Relaxed structures from a DFT study of a free-standing (111) film of 8 cation layers cut from monoclinic (P21/c) HfO2; bare

They can include metastable forms, forms that only their symmetry keeps from distorting, and reference structures, such as a clean host or a free molecule. Many lattices were held, and may come from another functional. Learned potentials proposed many of the starting structures, and made any amorphous part.

A film (32 Hf and 64 O atoms), relaxed in r2SCAN+rVV10:
96
Lattice="7.2621 0 0 -3.1046 6.6914 0 0 0 35.9" pbc="T T F"
O -1.136 6.051 7.005
O -0.327 1.192 7.342
O 1.752 5.359 7.273
O 3.461 2.041 7.527
Hf 5.178 0.637 8.021
Hf 1.621 1.052 7.954
Hf -0.123 4.83 8.199
Hf 3.171 4.067 8.281
O 1.264 3.188 8.611
O 5.22 4.093 8.662
O 0.159 6.611 9.128
O 3.069 5.905 9.282
O 5.475 1.615 9.779
O 1.097 0.943 9.984
O 3.254 3.352 10.205
O -0.14 4.378 10.393
Hf 5.26 3.396 10.716
Hf 1.349 2.911 10.834
Hf 6.498 0.224 11.003
Hf -0.473 6.448 11.118
O -2.364 5.466 11.442
O 1.501 6.527 11.644
O -0.459 2.203 11.838
O 2.338 1.497 12.107
O 1.842 3.952 12.532
O 4.656 3.224 12.78
O -0.407 5.557 13.049
O 3.467 6.648 13.217
Hf 1.567 5.676 13.584
Hf -2.313 5.18 13.655
Hf 2.805 2.532 13.805
Hf 6.193 2.033 13.884
O 4.294 1.068 14.252
O 0.898 2.167 14.437
O 3.1 4.484 14.663
O -1.379 3.751 14.938
O -1.837 6.244 15.341
O 0.957 5.518 15.62
O 6.262 1.14 15.831
O 2.864 2.25 16.02
Hf 0.964 1.28 16.383
Hf 4.354 0.793 16.47
Hf -0.895 4.82 16.62
Hf 2.494 4.326 16.706
O 0.594 3.358 17.067
O 4.459 4.47 17.255
O 2.505 0.092 17.475
O 2.187 6.051 17.754
O 4.837 1.855 18.146
O 0.362 1.123 18.425
O 2.565 3.436 18.645
O -0.832 4.548 18.833
Hf 4.53 3.58 19.194
Hf 0.657 3.087 19.28
Hf 5.775 0.422 19.431
Hf -1.202 6.626 19.517
O 4.16 5.656 19.88
O 3.867 0.076 20.069
O 6.067 2.389 20.28
O 1.6 1.662 20.559
O 1.141 4.156 20.961
O 3.924 3.422 21.238
O -1.135 5.74 21.463
O 5.835 0.147 21.648
Hf 0.832 5.874 22.016
Hf 4.219 5.375 22.095
Hf 2.075 2.726 22.245
Hf 5.457 2.231 22.316
O 3.557 1.258 22.683
O 0.169 2.35 22.851
O 2.368 4.683 23.12
O 5.183 3.955 23.368
O -2.576 6.41 23.793
O 0.222 5.704 24.063
O 5.523 1.379 24.256
O 2.127 2.441 24.458
Hf 0.235 1.459 24.782
Hf 3.631 0.992 24.898
Hf -1.587 4.996 25.066
Hf 1.764 4.511 25.184
O -0.098 3.529 25.507
O 3.771 4.554 25.695
O 1.77 0.272 25.916
O 1.55 6.291 26.121
O 3.955 2.002 26.619
O -0.396 1.296 26.772
O 1.804 3.815 27.239
O -1.502 4.718 27.289
Hf 3.854 3.84 27.619
Hf -0.115 3.076 27.701
Hf 1.247 0.163 27.946
Hf 4.952 0.578 27.879
O 3.564 5.866 28.373
O 3.194 0.023 28.558
O 5.273 2.548 28.627
O 0.899 1.856 28.895
